Relaxed structures from a DFT study of a Ga vacancy near the interface of Al2O3 on GaN(0001)

They can include metastable forms and reference structures, such as a clean host or a free molecule. Learned potentials proposed many of the starting structures, and made any amorphous part.

A periodic cell (Al52Ga74H4N75O79, net moment 1 μB), relaxed in HSE06:
284
Lattice="11.4785 0 0 -0.4415 11.47 0 -0.3313 -0.3754 23.6772" pbc="T T T"
N 7.857 5.499 0.038
N 0.794 10.09 0.033
N 8.74 2.46 0.115
N 2.525 4.007 0.077
N 10.956 4.785 0.118
N 6.959 8.556 0.148
N 6.538 0.175 0.236
N 0.337 1.693 0.19
N 4.747 6.268 0.17
N 1.685 7.063 0.246
N 3.906 9.365 0.18
N 10.044 7.834 0.287
N 9.152 10.894 0.272
Ga 5.159 1.487 0.674
Ga 2.159 2.199 0.704
Ga 7.352 3.741 0.674
Ga 2.55 10.63 0.731
Ga 8.299 0.734 0.85
Ga 10.476 3.012 0.771
Ga 4.308 4.474 0.755
Ga 1.224 5.247 0.804
Ga 9.575 5.999 0.79
Ga 6.553 6.753 0.772
Ga 3.478 7.575 0.823
Ga 0.347 8.354 0.822
Ga 5.666 9.83 0.826
Ga 10.963 11.343 0.783
Ga 8.681 9.089 0.87
N 5.185 1.447 2.665
N 2.113 2.204 2.674
N 10.501 2.973 2.722
N 7.395 3.732 2.675
N 4.304 4.496 2.716
N 1.224 5.266 2.737
N 9.613 6.01 2.737
N 6.531 6.79 2.732
N 2.549 10.626 2.692
N 10.949 11.38 2.724
N 8.288 0.695 2.778
N 3.436 7.57 2.75
N 0.357 8.332 2.76
N 8.722 9.099 2.792
N 5.65 9.858 2.762
Ga 3.432 0.937 3.34
Ga 5.636 3.223 3.331
Ga 10.07 7.805 3.335
Ga 0.797 10.105 3.348
Ga 6.506 0.188 3.365
Ga 0.354 1.698 3.354
Ga 8.726 2.489 3.368
Ga 2.542 3.986 3.368
Ga 10.948 4.753 3.383
Ga 7.842 5.503 3.357
Ga 4.756 6.283 3.366
Ga 6.959 8.571 3.4
Ga 3.868 9.354 3.369
Ga 9.18 10.887 3.388
Ga 1.671 7.047 3.454
N 6.518 0.182 5.318
N 3.433 0.937 5.303
N 0.345 1.696 5.317
N 8.741 2.471 5.328
N 5.642 3.226 5.293
N 2.539 3.967 5.324
N 10.948 4.739 5.339
N 7.849 5.508 5.312
N 4.775 6.293 5.317
N 1.703 7.002 5.332
N 9.835 7.743 5.255
N 6.966 8.591 5.347
N 3.876 9.352 5.322
N 0.84 10.345 5.26
N 9.178 10.889 5.344
Ga 5.191 1.454 5.946
Ga 7.401 3.734 5.948
Ga 4.307 4.508 5.918
Ga 6.533 6.793 5.948
Ga 3.386 7.558 5.942
Ga 11.351 -0.057 6.016
Ga 8.279 0.691 5.961
Ga 2.107 2.199 5.972
Ga 10.511 2.968 5.978
Ga 1.232 5.304 5.974
Ga 9.619 5.974 5.979
Ga 8.723 9.13 5.995
Ga 5.631 9.868 5.957
Ga 2.595 10.624 5.989
N 8.295 0.668 7.917
N 5.179 1.45 7.895
N 2.098 2.192 7.938
N 10.519 2.954 7.942
N 7.414 3.736 7.9
N 4.315 4.51 7.869
N 9.609 6.011 7.921
N 6.551 6.813 7.897
N 3.439 7.572 7.906
N 8.76 9.098 7.932
N 5.631 9.882 7.908
N 2.543 10.629 7.928
N -0.081 -0.088 7.958
N 1.219 5.248 7.964
N 0.344 8.314 8.225
Ga 8.738 2.454 8.54
Ga 5.634 3.235 8.502
Ga 2.574 3.972 8.538
Ga 4.777 6.296 8.484
Ga 6.968 8.615 8.519
Ga 3.866 9.355 8.546
Ga 6.512 0.202 8.555
Ga 3.431 0.937 8.586
Ga 0.35 1.682 8.635
Ga 10.915 4.746 8.586
Ga 7.839 5.519 8.56
Ga 1.72 7.015 8.571
Ga 10.012 7.77 8.597
Ga 0.808 10.139 8.629
Ga 9.191 10.883 8.595
N 5.633 3.256 10.428
N 4.789 6.318 10.412
N 6.99 8.669 10.45
N 6.489 0.249 10.503
N 3.401 0.926 10.541
N 8.742 2.457 10.476
N 2.603 3.973 10.505
N 7.817 5.531 10.521
N 3.855 9.376 10.486
N 9.219 10.888 10.537
N 0.346 1.639 10.631
N 10.877 4.745 10.56
N 1.709 7.021 10.571
N 10.06 7.751 10.552
N 0.807 10.029 10.593
Ga 1.228 5.21 11.01
Ga 10.474 2.931 11.148
Ga 7.391 3.718 11.051
Ga 4.379 4.556 11.071
Ga 6.516 6.87 11.072
Ga 3.499 7.584 11.088
Ga 8.77 9.113 11.104
Ga 5.633 9.924 11.064
Ga 8.279 0.678 11.172
Ga 5.15 1.524 11.166
Ga 2.126 2.215 11.208
Ga 0.344 8.232 11.249
Ga 2.548 10.616 11.219
Ga 9.534 6.014 11.283
Ga -0.51 11.277 11.309
H 8.319 0.642 12.711
O 1.094 5.027 12.841
O 6.598 7.392 12.834
O 4.802 1.937 12.937
O 7.315 3.371 12.873
O 4.763 4.775 12.921
O 3.898 7.51 12.886
O 9.083 8.965 12.928
O 5.339 9.996 12.879
O 1.838 2.458 13.047
O 10.392 3.005 13.083
O 9.038 6.135 13.14
O -0.24 10.712 13.1
O 2.564 10.837 13.103
O 0.229 7.853 13.161
Al 5.6 3.304 13.745
Al 8.153 7.674 13.67
Al 0.507 3.589 13.793
Al 5.308 8.382 13.808
Al 8.718 2.904 13.889
Al 4.036 6.075 13.916
Al 0.837 6.377 13.941
Al 4.173 10.887 13.943
Al 10.578 9.207 14.073
Al 1.134 11.14 14.318
Al 2.835 2.4 14.535
O 8.653 1.331 14.752
O -0.289 5.236 14.831
O 2.434 6.202 14.754
Al 9.339 5.739 14.922
O 6.974 8.622 14.853
O 5.527 0.473 15.012
O 4.12 3.582 15.004
O 4.263 9.419 14.977
O 5.091 6.863 15.058
O 9.643 7.626 15.106
O 3.037 0.75 15.229
O 0.418 0.783 15.181
O 6.656 2.977 15.222
O 8.97 4.023 15.182
O 0.709 9.623 15.237
O 9.448 10.251 15.217
Al 10.145 0.506 15.371
O 1.351 3.145 15.359
Al 7.021 1.173 15.587
O 7.529 5.945 15.667
Al 7.969 9.64 15.938
Al 6.505 7.326 16.125
Al 7.46 4.223 16.291
Al 4.497 0.842 16.501
Al 2.426 6.493 16.503
O 7.257 11.092 16.548
Al 0.624 1.977 16.639
Al -0.155 5.072 16.633
Al 4.344 3.956 16.732
Al 4.073 9.159 16.665
O 10.326 1.455 16.836
O 2.589 8.218 16.841
O 0.749 6.509 16.885
Al 0.973 9.085 16.89
O 9.733 5.826 16.959
Al 9.615 7.609 17.027
O 7.97 8.279 17.082
O 6.149 1.433 17.2
O 3.816 2.364 17.294
O 5.92 4.515 17.373
O 3.228 5.214 17.409
O 5.328 8.054 17.351
O 10.764 8.899 17.439
O -0.001 3.563 17.509
O 3.977 10.753 17.46
O 8.506 3.823 17.773
Al 9.556 2.46 18.026
Al 7.147 0.36 18.069
O 1.498 1.398 18.126
O 1.546 9.852 18.472
O 8.494 1.182 18.748
Al 9.061 5.357 18.699
Al 3.304 2.326 18.984
O 9.694 7.215 18.999
Al 5.066 7.681 19.067
Al 10.272 9.312 19.119
Al 1.529 -0.021 19.206
Al 5.889 4.641 19.201
O 5.905 10.794 19.246
O -0.635 11.026 19.314
Al 0.31 3.469 19.382
O 2.135 3.681 19.352
O 10.707 4.96 19.448
Al 2.926 5.323 19.375
O 4.645 6.014 19.415
O 3.74 8.815 19.421
O 8.681 10.122 19.366
Al 4.087 10.654 19.358
O 10.555 2.203 19.5
O 1.669 6.645 19.456
O 3.39 0.603 19.598
Al 1.936 8.448 19.65
Al 9.857 0.507 19.681
O 4.808 3.277 19.677
O 7.534 5.204 19.707
Al -0.202 6.666 19.815
O 6.49 8.1 19.94
Al 7.109 9.689 19.868
O 0.107 8.501 20.08
O 1.579 -0.281 21.134
O 0.536 3.627 21.307
O 3.045 5.137 21.301
O 3.972 10.622 21.319
O 9.312 0.634 21.41
O 6.73 2.102 21.353
O 3.4 2.287 21.544
O 5.802 4.779 21.531
O 2.034 8.653 21.466
Al 5.237 2.949 21.563
O 8.961 3.86 21.585
O 10.775 6.318 21.554
O 7.236 9.758 21.636
Al 3.161 0.458 21.674
Al 7.599 5.131 21.653
O 8.016 6.922 21.726
O 4.824 7.642 21.739
O 10.024 9.263 21.74
Al 0.474 9.594 21.764
Al 8.342 2.139 21.907
Al 2.234 3.646 21.866
Al 10.607 4.519 21.914
Al 6.626 8.069 21.889
Al 4.474 5.897 21.988
Al 3.66 9.004 22.004
Al 9.624 7.526 22.139
Al 8.76 10.479 22.132
H -0.013 1.304 22.848
H 6.242 -0.231 22.894
H 1.352 6.712 22.906
N 3.092 0.517 23.648
N 5.256 2.87 23.654

A periodic cell (Al52Ga74H4N75O79, charge -1, net moment 2 μB), relaxed in HSE06:
284
Lattice="11.4785 0 0 -0.4415 11.47 0 -0.3313 -0.3754 23.6772" pbc="T T T"
N 7.862 5.502 0.037
N 0.794 10.095 0.024
N 8.743 2.462 0.114
N 2.529 4.007 0.077
N 10.957 4.787 0.114
N 6.961 8.559 0.146
N 6.54 0.179 0.234
N 0.339 1.696 0.186
N 4.752 6.27 0.167
N 1.688 7.067 0.247
N 3.91 9.371 0.175
N 10.047 7.838 0.283
N 9.153 10.896 0.267
Ga 5.159 1.488 0.682
Ga 2.159 2.196 0.711
Ga 7.357 3.743 0.68
Ga 2.549 10.633 0.74
Ga 10.479 3.012 0.777
Ga 4.312 4.476 0.758
Ga 1.225 5.245 0.795
Ga 9.58 6.005 0.794
Ga 6.559 6.757 0.776
Ga 3.487 7.582 0.812
Ga 0.347 8.368 0.825
Ga 5.669 9.835 0.83
Ga 10.965 11.345 0.793
Ga 8.303 0.735 0.855
Ga 8.683 9.094 0.874
N 5.186 1.452 2.664
N 2.113 2.206 2.675
N 10.503 2.98 2.722
N 7.396 3.738 2.675
N 4.306 4.5 2.716
N 1.226 5.265 2.73
N 9.616 6.018 2.737
N 6.535 6.796 2.733
N 3.445 7.574 2.741
N 2.551 10.628 2.684
N 10.946 11.384 2.716
N 8.289 0.7 2.777
N 0.359 8.342 2.756
N 8.723 9.104 2.789
N 5.653 9.862 2.762
Ga 5.638 3.223 3.34
Ga 10.074 7.818 3.344
Ga 6.509 0.194 3.373
Ga 3.43 0.932 3.357
Ga 0.353 1.692 3.373
Ga 8.728 2.492 3.374
Ga 2.545 3.98 3.368
Ga 10.944 4.755 3.389
Ga 7.846 5.508 3.365
Ga 4.763 6.285 3.366
Ga 1.668 7.062 3.353
Ga 6.963 8.58 3.412
Ga 3.866 9.37 3.374
Ga 0.8 10.133 3.443
Ga 9.188 10.893 3.4
N 6.523 0.193 5.32
N 3.448 0.949 5.306
N 0.336 1.715 5.322
N 8.736 2.48 5.329
N 5.644 3.235 5.297
N 2.541 3.977 5.324
N 10.938 4.75 5.343
N 7.846 5.514 5.316
N 4.77 6.297 5.317
N 1.842 6.866 5.26
N 9.824 7.741 5.254
N 3.875 9.368 5.32
N 0.812 10.218 5.289
N 9.183 10.898 5.343
N 6.964 8.601 5.353
Ga 4.312 4.506 5.932
Ga 8.295 0.689 5.966
Ga 5.186 1.454 5.955
Ga 2.103 2.179 5.97
Ga 10.507 2.957 5.987
Ga 7.4 3.738 5.959
Ga 1.204 5.222 6.028
Ga 9.612 5.986 6.006
Ga 6.54 6.805 5.958
Ga 3.461 7.605 5.983
Ga 8.74 9.142 6.007
Ga 5.628 9.886 5.965
Ga 2.497 10.612 5.967
Ga -0.493 11.347 5.984
N -0.077 -0.093 7.949
N 8.292 0.672 7.92
N 5.176 1.453 7.903
N 2.098 2.196 7.937
N 10.516 2.954 7.949
N 7.41 3.74 7.908
N 4.312 4.512 7.877
N 9.601 6.01 7.934
N 6.541 6.814 7.902
N 3.432 7.573 7.914
N 8.758 9.095 7.937
N 5.629 9.883 7.913
N 2.535 10.629 7.925
N 1.217 5.244 7.976
N 0.34 8.287 8.056
Ga 8.737 2.454 8.542
Ga 5.631 3.234 8.509
Ga 2.571 3.97 8.548
Ga 4.765 6.301 8.496
Ga 6.977 8.619 8.52
Ga 3.852 9.369 8.543
Ga 6.511 0.204 8.556
Ga 3.417 0.919 8.579
Ga 0.35 1.658 8.622
Ga 10.904 4.748 8.595
Ga 7.84 5.529 8.567
Ga 1.647 7.076 8.558
Ga 10.102 7.796 8.57
Ga 0.777 10.032 8.562
Ga 9.205 10.881 8.579
N 5.629 3.256 10.437
N 4.785 6.318 10.42
N 6.486 0.251 10.507
N 3.399 0.927 10.542
N 8.738 2.458 10.48
N 2.601 3.97 10.512
N 7.809 5.529 10.529
N 6.984 8.669 10.453
N 3.852 9.377 10.489
N 9.215 10.887 10.532
N 0.343 1.639 10.629
N 10.875 4.743 10.568
N 1.713 7.013 10.587
N 10.046 7.745 10.558
N 0.805 10.031 10.585
Ga 1.227 5.216 11.009
Ga 10.474 2.928 11.14
Ga 7.388 3.718 11.053
Ga 4.374 4.558 11.073
Ga 6.512 6.873 11.07
Ga 3.487 7.585 11.086
Ga 8.774 9.107 11.09
Ga 5.627 9.923 11.057
Ga 8.281 0.672 11.167
Ga 5.143 1.522 11.166
Ga 2.12 2.21 11.201
Ga 0.338 8.235 11.203
Ga 2.529 10.613 11.204
Ga 9.53 6.024 11.274
Ga -0.503 11.266 11.285
H 8.314 0.651 12.709
O 1.092 5.022 12.845
O 6.592 7.388 12.838
O 4.798 1.939 12.944
O 7.312 3.375 12.881
O 4.754 4.775 12.929
O 3.897 7.513 12.891
O 9.071 8.976 12.931
O 5.343 9.994 12.88
O 1.836 2.454 13.05
O 10.39 3.002 13.087
O 9.026 6.134 13.145
O -0.249 10.722 13.102
O 2.564 10.848 13.106
O 0.218 7.86 13.164
Al 5.597 3.308 13.744
Al 8.15 7.678 13.661
Al 0.507 3.584 13.785
Al 5.305 8.38 13.802
Al 8.721 2.904 13.884
Al 4.026 6.079 13.917
Al 0.827 6.383 13.926
Al 4.174 10.882 13.933
Al 10.579 9.211 14.047
Al 1.13 11.146 14.304
Al 2.833 2.405 14.533
O 8.648 1.334 14.755
O -0.299 5.247 14.831
O 2.421 6.209 14.756
Al 9.331 5.739 14.915
O 6.97 8.617 14.857
O 5.52 0.468 15.012
O 4.115 3.585 15.011
O 4.259 9.415 14.975
O 5.084 6.859 15.065
O 9.633 7.622 15.112
O 0.414 0.792 15.172
O 3.027 0.765 15.246
O 6.645 2.977 15.23
O 8.967 4.02 15.185
O 0.716 9.64 15.241
O 9.451 10.247 15.219
Al 10.143 0.503 15.36
O 1.344 3.154 15.362
Al 7.013 1.171 15.583
O 7.523 5.939 15.68
Al 7.971 9.635 15.934
Al 6.501 7.323 16.123
Al 7.46 4.218 16.295
Al 4.488 0.842 16.499
Al 2.416 6.487 16.506
O 7.252 11.087 16.543
Al 0.621 1.969 16.631
Al -0.165 5.058 16.626
Al 4.346 3.956 16.735
Al 4.067 9.153 16.66
O 10.324 1.438 16.835
O 2.578 8.215 16.846
O 0.751 6.473 16.921
Al 0.975 9.109 16.89
O 9.729 5.824 16.969
Al 9.616 7.608 17.018
O 7.97 8.281 17.087
O 6.145 1.427 17.2
O 3.819 2.367 17.307
O 5.921 4.51 17.382
O 3.236 5.218 17.414
O 5.324 8.053 17.352
O 10.771 8.893 17.441
O -0.026 3.549 17.509
O 3.971 10.749 17.457
O 8.506 3.817 17.777
Al 9.567 2.459 18.02
Al 7.15 0.357 18.063
O 1.486 1.393 18.121
O 1.551 9.86 18.475
O 8.495 1.181 18.743
Al 9.064 5.356 18.698
Al 3.322 2.333 18.999
O 9.697 7.219 19.006
Al 5.066 7.681 19.066
Al 10.269 9.301 19.121
Al 1.525 -0.016 19.206
Al 5.895 4.643 19.207
O 5.905 10.793 19.242
O 2.137 3.68 19.348
O -0.637 11.018 19.318
Al 0.311 3.463 19.38
Al 2.928 5.324 19.373
O 4.648 6.014 19.42
O 3.741 8.816 19.42
O 8.678 10.12 19.358
Al 4.085 10.655 19.352
O 10.556 2.197 19.503
O 10.709 4.957 19.453
O 1.676 6.646 19.468
O 3.391 0.607 19.594
Al 1.938 8.451 19.649
Al 9.855 0.503 19.676
O 4.816 3.28 19.686
O 7.539 5.206 19.709
Al -0.196 6.665 19.811
O 6.49 8.1 19.939
Al 7.108 9.688 19.864
O 0.113 8.5 20.078
O 1.58 -0.275 21.132
O 0.54 3.626 21.306
O 3.051 5.134 21.301
O 3.974 10.626 21.314
O 9.31 0.633 21.405
O 6.734 2.103 21.353
O 3.402 2.288 21.538
O 5.808 4.782 21.532
O 2.038 8.66 21.464
Al 5.243 2.951 21.574
O 8.963 3.86 21.584
O 10.779 6.319 21.552
O 7.237 9.759 21.631
Al 3.162 0.459 21.678
Al 7.604 5.134 21.658
O 8.018 6.925 21.724
O 4.825 7.644 21.737
O 10.023 9.264 21.729
Al 0.476 9.599 21.763
Al 8.346 2.139 21.909
Al 2.237 3.645 21.868
Al 10.609 4.52 21.911
Al 6.628 8.071 21.891
Al 4.479 5.899 21.986
Al 3.663 9.01 22.003
Al 9.628 7.529 22.137
Al 8.76 10.479 22.132
H -0.011 1.308 22.845
H 6.244 -0.226 22.893
H 1.353 6.718 22.907
N 3.095 0.519 23.645
N 5.259 2.872 23.653

A periodic cell (Al52Ga74H4N75O79, charge -2, net moment 1 μB), relaxed in HSE06:
284
Lattice="11.4785 0 0 -0.4415 11.47 0 -0.3313 -0.3754 23.6772" pbc="T T T"
N 7.862 5.502 0.031
N 0.792 10.094 0.021
N 8.743 2.46 0.114
N 2.529 4.006 0.079
N 10.958 4.784 0.114
N 6.961 8.558 0.142
N 6.54 0.177 0.234
N 0.339 1.695 0.188
N 4.751 6.269 0.167
N 1.685 7.067 0.246
N 3.91 9.37 0.177
N 10.046 7.837 0.272
N 9.154 10.894 0.265
Ga 5.16 1.486 0.688
Ga 2.157 2.194 0.72
Ga 7.359 3.744 0.688
Ga 2.545 10.63 0.748
Ga 10.479 3.011 0.785
Ga 4.311 4.476 0.765
Ga 1.223 5.247 0.804
Ga 9.582 6.009 0.805
Ga 6.561 6.757 0.784
Ga 3.482 7.581 0.82
Ga 0.338 8.366 0.839
Ga 5.67 9.832 0.838
Ga 10.964 11.343 0.801
Ga 8.304 0.731 0.861
Ga 8.688 9.088 0.885
N 5.184 1.452 2.664
N 2.112 2.206 2.678
N 10.502 2.975 2.724
N 7.393 3.736 2.673
N 4.304 4.5 2.718
N 1.224 5.265 2.732
N 9.614 6.01 2.729
N 6.534 6.796 2.733
N 3.441 7.574 2.744
N 2.55 10.628 2.684
N 10.945 11.383 2.718
N 8.287 0.699 2.778
N 0.349 8.341 2.753
N 8.72 9.106 2.783
N 5.651 9.861 2.764
Ga 5.638 3.223 3.346
Ga 6.509 0.191 3.377
Ga 3.427 0.93 3.363
Ga 0.349 1.687 3.382
Ga 8.726 2.49 3.38
Ga 2.541 3.983 3.374
Ga 10.935 4.759 3.395
Ga 7.853 5.511 3.379
Ga 4.763 6.289 3.371
Ga 1.653 7.07 3.359
Ga 10.058 7.81 3.446
Ga 6.973 8.58 3.428
Ga 3.865 9.37 3.379
Ga 9.187 10.883 3.408
Ga 0.794 10.119 3.453
N 6.521 0.195 5.322
N 3.454 0.961 5.309
N 0.33 1.719 5.327
N 8.73 2.47 5.331
N 5.638 3.233 5.3
N 2.536 3.98 5.328
N 10.928 4.747 5.342
N 7.828 5.49 5.319
N 4.765 6.299 5.32
N 1.848 6.865 5.259
N 9.923 7.755 5.287
N 3.871 9.375 5.324
N 0.833 10.253 5.29
N 9.183 10.887 5.345
N 6.947 8.608 5.359
Ga 4.309 4.51 5.93
Ga 6.552 6.807 5.947
Ga 8.301 0.672 5.964
Ga 5.19 1.457 5.956
Ga 2.098 2.182 5.968
Ga 10.5 2.967 5.982
Ga 7.399 3.737 5.958
Ga 1.186 5.231 6.02
Ga 9.616 6.067 5.962
Ga 3.461 7.611 5.982
Ga 8.804 9.066 5.965
Ga 5.633 9.881 5.964
Ga 2.504 10.625 5.971
Ga -0.498 11.339 5.98
N 8.294 0.672 7.922
N 5.179 1.457 7.908
N 2.099 2.199 7.939
N 10.516 2.957 7.95
N 7.41 3.739 7.912
N 4.313 4.514 7.879
N 9.602 6.013 7.924
N 6.544 6.815 7.899
N 3.439 7.577 7.917
N 8.762 9.095 7.929
N 5.63 9.887 7.918
N 2.544 10.639 7.932
N -0.074 -0.089 7.952
N 1.218 5.249 7.975
N 0.361 8.301 8.118
Ga 8.738 2.454 8.535
Ga 5.634 3.238 8.507
Ga 2.569 3.975 8.541
Ga 4.773 6.305 8.489
Ga 10.109 7.8 8.536
Ga 6.989 8.622 8.502
Ga 3.856 9.373 8.543
Ga 6.515 0.205 8.553
Ga 3.421 0.926 8.579
Ga 0.348 1.662 8.615
Ga 10.899 4.758 8.578
Ga 7.851 5.533 8.55
Ga 1.656 7.078 8.559
Ga 0.785 10.046 8.566
Ga 9.206 10.872 8.564
N 5.63 3.26 10.439
N 4.788 6.321 10.42
N 6.987 8.67 10.447
N 6.489 0.253 10.509
N 3.403 0.933 10.548
N 8.738 2.462 10.48
N 2.602 3.973 10.512
N 7.812 5.531 10.524
N 3.854 9.38 10.495
N 9.218 10.89 10.528
N 0.344 1.645 10.63
N 10.877 4.746 10.563
N 1.722 7.01 10.599
N 10.046 7.746 10.553
N 0.812 10.046 10.598
Ga 7.391 3.723 11.047
Ga 1.227 5.217 11.004
Ga 10.475 2.934 11.13
Ga 4.374 4.562 11.068
Ga 6.519 6.876 11.057
Ga 3.491 7.587 11.086
Ga 8.78 9.106 11.075
Ga 5.634 9.923 11.05
Ga 8.287 0.674 11.16
Ga 5.148 1.525 11.164
Ga 2.121 2.214 11.198
Ga 0.34 8.24 11.172
Ga 2.534 10.62 11.207
Ga 9.533 6.029 11.26
Ga -0.504 11.273 11.282
H 8.322 0.663 12.703
O 1.089 5.021 12.844
O 6.593 7.383 12.833
O 4.808 1.938 12.946
O 7.311 3.383 12.882
O 4.746 4.774 12.931
O 3.899 7.513 12.894
O 9.069 8.98 12.926
O 5.352 9.989 12.879
O 1.837 2.457 13.053
O 10.389 3.002 13.085
O 9.025 6.133 13.144
O -0.251 10.729 13.106
O 2.57 10.855 13.116
O 0.216 7.866 13.165
Al 8.152 7.678 13.649
Al 5.598 3.311 13.741
Al 0.504 3.584 13.78
Al 5.31 8.373 13.796
Al 8.722 2.903 13.878
Al 4.021 6.079 13.916
Al 0.821 6.386 13.917
Al 4.185 10.871 13.928
Al 10.58 9.213 14.032
Al 1.129 11.153 14.303
Al 2.827 2.413 14.54
O 8.642 1.334 14.755
O -0.304 5.252 14.829
O 2.414 6.211 14.756
Al 9.326 5.739 14.911
O 6.97 8.612 14.854
O 5.511 0.465 15.015
O 4.111 3.587 15.017
O 4.264 9.409 14.975
O 5.084 6.852 15.065
O 9.629 7.62 15.113
O 0.406 0.801 15.163
O 6.639 2.976 15.233
O 8.965 4.017 15.183
O 0.721 9.653 15.245
O 9.45 10.244 15.216
O 3.014 0.78 15.262
Al 10.138 0.501 15.353
O 1.335 3.161 15.366
Al 7.006 1.17 15.581
O 7.519 5.933 15.684
Al 7.971 9.63 15.93
Al 6.499 7.319 16.121
Al 7.459 4.214 16.297
Al 4.479 0.842 16.501
Al 2.409 6.482 16.506
O 7.248 11.082 16.538
Al 0.615 1.962 16.627
Al -0.172 5.047 16.622
Al 4.348 3.955 16.74
Al 4.063 9.148 16.659
O 10.318 1.423 16.835
O 2.57 8.212 16.844
O 0.751 6.45 16.938
Al 0.975 9.123 16.892
O 9.725 5.821 16.968
Al 9.616 7.605 17.016
O 7.969 8.277 17.086
O 6.142 1.422 17.2
O 3.82 2.369 17.319
O 5.322 8.05 17.349
O 5.923 4.506 17.39
O 3.24 5.22 17.413
O 10.773 8.889 17.442
O -0.044 3.535 17.506
O 3.967 10.745 17.454
O 8.507 3.812 17.776
Al 9.574 2.457 18.017
Al 7.151 0.352 18.059
O 1.472 1.383 18.113
O 1.552 9.862 18.478
O 8.495 1.18 18.739
Al 9.065 5.353 18.697
Al 3.338 2.338 19.017
O 9.697 7.219 19.003
Al 5.065 7.68 19.066
Al 10.265 9.293 19.125
Al 1.521 -0.015 19.208
Al 5.899 4.644 19.217
O 5.902 10.791 19.238
O 2.137 3.678 19.337
O 8.672 10.118 19.343
O -0.64 11.011 19.323
Al 0.311 3.46 19.38
O 10.714 4.956 19.439
Al 2.93 5.322 19.374
O 4.649 6.013 19.417
O 3.739 8.814 19.412
Al 4.081 10.653 19.35
O 10.557 2.192 19.505
O 1.681 6.644 19.471
O 3.39 0.606 19.588
Al 9.851 0.498 19.674
O 4.822 3.28 19.693
O 7.543 5.205 19.708
Al 1.937 8.45 19.651
Al -0.194 6.66 19.807
O 6.489 8.099 19.934
Al 7.107 9.687 19.863
O 0.115 8.494 20.073
O 1.58 -0.274 21.13
O 0.542 3.629 21.301
O 3.055 5.128 21.299
O 3.97 10.624 21.31
O 9.305 0.629 21.401
O 6.736 2.105 21.35
O 3.398 2.286 21.529
O 5.809 4.785 21.526
O 10.776 6.313 21.543
O 2.038 8.663 21.462
Al 5.247 2.952 21.587
O 8.967 3.858 21.581
O 7.237 9.758 21.626
Al 3.16 0.457 21.686
Al 7.607 5.134 21.67
O 8.018 6.926 21.716
O 4.822 7.644 21.731
O 10.021 9.264 21.714
Al 0.475 9.6 21.769
Al 8.347 2.138 21.913
Al 2.236 3.645 21.878
Al 10.611 4.518 21.921
Al 6.628 8.07 21.896
Al 4.478 5.899 21.992
Al 3.662 9.009 22.011
Al 9.628 7.526 22.134
Al 8.76 10.477 22.135
H -0.01 1.306 22.847
H 6.245 -0.229 22.894
H 1.349 6.718 22.906
N 3.094 0.518 23.645
N 5.257 2.872 23.649
